Relaxed structures: Fm-3m NbN(100) on Fm-3m LiI(100)

9 cells of NbN(100) on 5 of LiI(100), with [01-1] along [01-3]; the film is strained by +1.0% and +1.0% in the plane and −0.1% along its normal. The learned potential PET-MAD placed the film on the substrate, for up to three pairs of terminations. DFT then relaxed up to 6 Å on each side of the interface, with the rest of the substrate held and the rest of the film rigid, and the same atoms of each slab alone.

The interface (35 I, 35 Li, 54 N and 54 Nb atoms), relaxed in r2SCAN+rVV10:
178
Lattice="4.2215 8.443 0 -8.443 4.2215 0 0 0 46.08" pbc="T T F"
I -2.106 2.107 6.876
I -6.327 6.328 6.876
I -2.106 6.328 6.876
I 2.116 6.328 6.876
I -2.106 10.55 6.876
Li -8.438 4.223 7.141
Li -4.216 4.223 7.141
Li 0.005 4.223 7.141
Li -4.216 8.444 7.141
Li 0.005 8.444 7.141
Li -2.097 2.118 9.804
Li -6.319 6.339 9.804
Li -2.097 6.339 9.804
Li 2.124 6.339 9.804
Li -2.097 10.561 9.804
I -8.44 4.219 9.936
I -4.218 4.219 9.936
I 0.003 4.219 9.936
I -4.218 8.441 9.936
I 0.003 8.441 9.936
Li 0 0 12.854
I -2.111 2.111 12.854
Li -4.221 4.221 12.854
Li 0 4.221 12.854
I -6.332 6.332 12.854
I -2.111 6.332 12.854
I 2.111 6.332 12.854
Li -4.221 8.443 12.854
Li 0 8.443 12.854
I -2.111 10.554 12.854
I 0 0 15.839
Li -2.111 2.111 15.839
I -4.221 4.221 15.839
I 0 4.221 15.839
Li -6.332 6.332 15.839
Li -2.111 6.332 15.839
Li 2.111 6.332 15.839
I -4.221 8.443 15.839
I 0 8.443 15.839
Li -2.111 10.554 15.839
Li 0 0 18.824
I -2.111 2.111 18.824
Li -4.221 4.221 18.824
Li 0 4.221 18.824
I -6.332 6.332 18.824
I -2.111 6.332 18.824
I 2.111 6.332 18.824
Li -4.221 8.443 18.824
Li 0 8.443 18.824
I -2.111 10.554 18.824
Li -2.083 2.137 21.708
Li -6.363 6.421 21.731
Li -2.067 6.438 21.746
Li -2.101 10.419 21.706
I -4.231 4.222 21.836
I -0.03 4.213 21.756
Li 2.024 6.263 21.838
I -4.232 8.44 21.816
I 0.021 8.47 21.775
I -4.215 12.642 21.884
Li -4.043 4.19 24.586
Li 3.722 8.626 24.671
I 1.953 6.287 24.784
I -1.703 2.647 25.091
I -2.646 6.597 25.125
I -6.447 5.583 25.181
I -1.272 10.271 25.216
Li 0.781 3.679 25.816
Li -0.291 7.767 25.879
Li -3.467 9.068 26.101
N 0.927 3.553 27.85
N -0.352 7.727 27.905
N -0.48 0.762 27.972
N -1.713 4.902 27.981
N 2.519 6.261 27.966
N -3.265 9.104 28.091
Nb -1.261 2.874 28.216
N -4.626 6.319 28.236
Nb -2.423 6.838 28.233
N -3.255 2.083 28.251
N -6.062 3.529 28.268
Nb -6.832 5.682 28.255
Nb 0.479 5.653 28.254
Nb 1.774 8.337 28.314
Nb -5.443 8.354 28.337
Nb -1.193 9.855 28.296
Nb -4.043 11.379 28.322
Nb -3.825 4.246 28.383
Nb -0.352 0.659 30.25
Nb 1.065 3.447 30.168
Nb -1.911 4.875 30.221
Nb 2.325 6.364 30.244
Nb -0.501 7.775 30.175
N -1.004 2.789 30.308
N 0.224 5.576 30.304
Nb -3.081 9.184 30.273
Nb -6.11 3.33 30.389
N -4.081 4.247 30.429
N -6.727 5.507 30.4
N -2.59 7.002 30.365
N -5.264 8.534 30.357
N 1.655 8.502 30.363
N -0.949 9.853 30.45
N -3.98 11.166 30.389
Nb -3.134 2.228 30.467
Nb -4.746 6.382 30.46
N 0.856 3.542 32.42
N -1.812 5.039 32.447
N -0.254 7.688 32.428
N -0.331 0.833 32.492
N 2.36 6.145 32.461
Nb -5.425 8.225 32.532
N -3.4 9.176 32.51
N -3.305 1.893 32.605
Nb -1.267 2.863 32.564
N -6.044 3.479 32.608
Nb -3.737 4.075 32.553
Nb 0.26 5.609 32.608
Nb -6.655 5.811 32.603
N -4.453 6.206 32.596
Nb -2.405 7.19 32.59
Nb 1.902 8.298 32.582
Nb -1.223 9.591 32.615
Nb -4.137 11.317 32.606
Nb -0.419 0.657 34.711
Nb -3.234 2.064 34.711
N -1.123 2.768 34.711
Nb -6.048 3.471 34.711
Nb 0.988 3.471 34.711
N -3.937 4.175 34.711
Nb -1.827 4.878 34.711
N -6.752 5.582 34.711
N 0.284 5.582 34.711
Nb -4.641 6.286 34.711
Nb 2.395 6.286 34.711
N -2.53 6.989 34.711
Nb -0.419 7.693 34.711
N -5.344 8.396 34.711
N 1.691 8.396 34.711
Nb -3.234 9.1 34.711
N -1.123 9.803 34.711
N -3.937 11.211 34.711
N -0.41 0.667 36.868
N -3.225 2.074 36.868
N -6.039 3.481 36.868
N 0.997 3.481 36.868
N -1.817 4.888 36.868
N -4.632 6.296 36.868
N 2.404 6.296 36.868
N -0.41 7.703 36.868
N -3.224 9.11 36.868
Nb -1.115 2.778 37.041
Nb -3.929 4.185 37.041
Nb -6.744 5.592 37.041
Nb 0.292 5.593 37.041
Nb -2.522 7 37.041
Nb -5.337 8.407 37.041
Nb 1.699 8.407 37.041
Nb -1.115 9.814 37.041
Nb -3.929 11.221 37.041
Nb -0.418 0.662 38.963
Nb -3.232 2.069 38.963
Nb -6.047 3.476 38.963
Nb 0.989 3.476 38.963
Nb -1.825 4.883 38.963
Nb -4.639 6.29 38.963
Nb 2.396 6.29 38.963
Nb -0.418 7.698 38.963
Nb -3.232 9.105 38.963
N -1.119 2.772 39.234
N -3.934 4.179 39.234
N -6.748 5.586 39.234
N 0.288 5.586 39.234
N -2.526 6.994 39.234
N -5.341 8.401 39.234
N 1.695 8.401 39.234
N -1.119 9.808 39.234
N -3.934 11.215 39.234

The strained slab of Fm-3m NbN(100) alone (54 N and 54 Nb atoms), relaxed in r2SCAN+rVV10:
108
Lattice="4.2215 8.443 0 -8.443 4.2215 0 0 0 25.6" pbc="T T F"
N -6.469 3.263 7.128
N -2.4 4.759 7.089
N -0.788 7.527 7.06
N -3.651 8.95 7.114
N -0.869 0.542 7.195
N -3.702 1.926 7.201
N 1.942 6.124 7.332
N -5.156 6.156 7.309
N 0.492 3.357 7.407
Nb -1.641 2.752 7.501
Nb -4.495 4.057 7.472
Nb -7.255 5.316 7.524
Nb -0.333 5.434 7.477
Nb -2.879 6.872 7.457
Nb -5.711 8.337 7.534
Nb 1.328 8.268 7.498
Nb -1.514 9.55 7.452
Nb -4.301 11.08 7.475
Nb -6.502 3.448 9.429
Nb -2.237 4.672 9.403
Nb -0.97 7.605 9.377
Nb -3.827 8.949 9.409
N -4.309 3.954 9.519
N -0.142 5.553 9.509
N -3.072 6.785 9.521
Nb 3.231 8.893 9.488
N -1.713 9.732 9.503
Nb 0.484 10.24 9.5
N -4.333 11.101 9.543
N -1.657 2.521 9.569
Nb 0.353 3.395 9.644
N -7.384 5.519 9.578
Nb -5.209 5.998 9.561
Nb 2.03 6.071 9.588
N -5.915 8.117 9.583
N 1.171 8.106 9.551
N -2.446 4.78 11.622
N -0.897 7.425 11.605
N -3.566 8.974 11.622
N -2.378 11.63 11.649
N -0.926 0.502 11.735
N -3.644 2.112 11.688
Nb -4.575 4.149 11.729
Nb -0.291 5.247 11.695
Nb -7.045 5.34 11.732
N 1.721 6.228 11.739
N -5.074 6.326 11.714
Nb -1.437 9.608 11.733
Nb -4.527 10.908 11.739
Nb -1.512 2.791 11.767
N 0.688 3.24 11.773
Nb -2.948 6.919 11.757
Nb -5.712 8.445 11.753
Nb 1.012 8.37 11.751
Nb -0.939 0.477 13.875
Nb -3.754 1.884 13.875
N -1.643 2.587 13.875
Nb -6.568 3.291 13.875
Nb 0.468 3.291 13.875
N -4.457 3.995 13.875
Nb -2.346 4.698 13.875
N -7.271 5.402 13.875
N -0.236 5.402 13.875
Nb -5.161 6.105 13.875
Nb 1.875 6.105 13.875
N -3.05 6.809 13.875
Nb -0.939 7.513 13.875
N -5.864 8.216 13.875
N 1.171 8.216 13.875
Nb -3.754 8.92 13.875
N -1.643 9.623 13.875
N -4.457 11.03 13.875
N -0.93 0.487 16.032
N -3.744 1.894 16.032
N -6.559 3.301 16.032
N 0.477 3.301 16.032
N -2.337 4.708 16.032
N -5.152 6.115 16.032
N 1.884 6.115 16.032
N -0.93 7.522 16.032
N -3.744 8.93 16.032
Nb -1.635 2.598 16.205
Nb -4.449 4.005 16.205
Nb -7.264 5.412 16.205
Nb -0.228 5.412 16.205
Nb -3.042 6.819 16.205
Nb -5.856 8.227 16.205
Nb 1.179 8.227 16.205
Nb -1.635 9.634 16.205
Nb -4.449 11.041 16.205
Nb -0.938 0.482 18.127
Nb -3.752 1.889 18.127
Nb -6.567 3.296 18.127
Nb 0.469 3.296 18.127
Nb -2.345 4.703 18.127
Nb -5.159 6.11 18.127
Nb 1.876 6.11 18.127
Nb -0.938 7.517 18.127
Nb -3.752 8.925 18.127
N -1.639 2.592 18.398
N -4.454 3.999 18.398
N -7.268 5.406 18.398
N -0.232 5.406 18.398
N -3.046 6.813 18.398
N -5.861 8.22 18.398
N 1.175 8.22 18.398
N -1.639 9.628 18.398
N -4.454 11.035 18.398
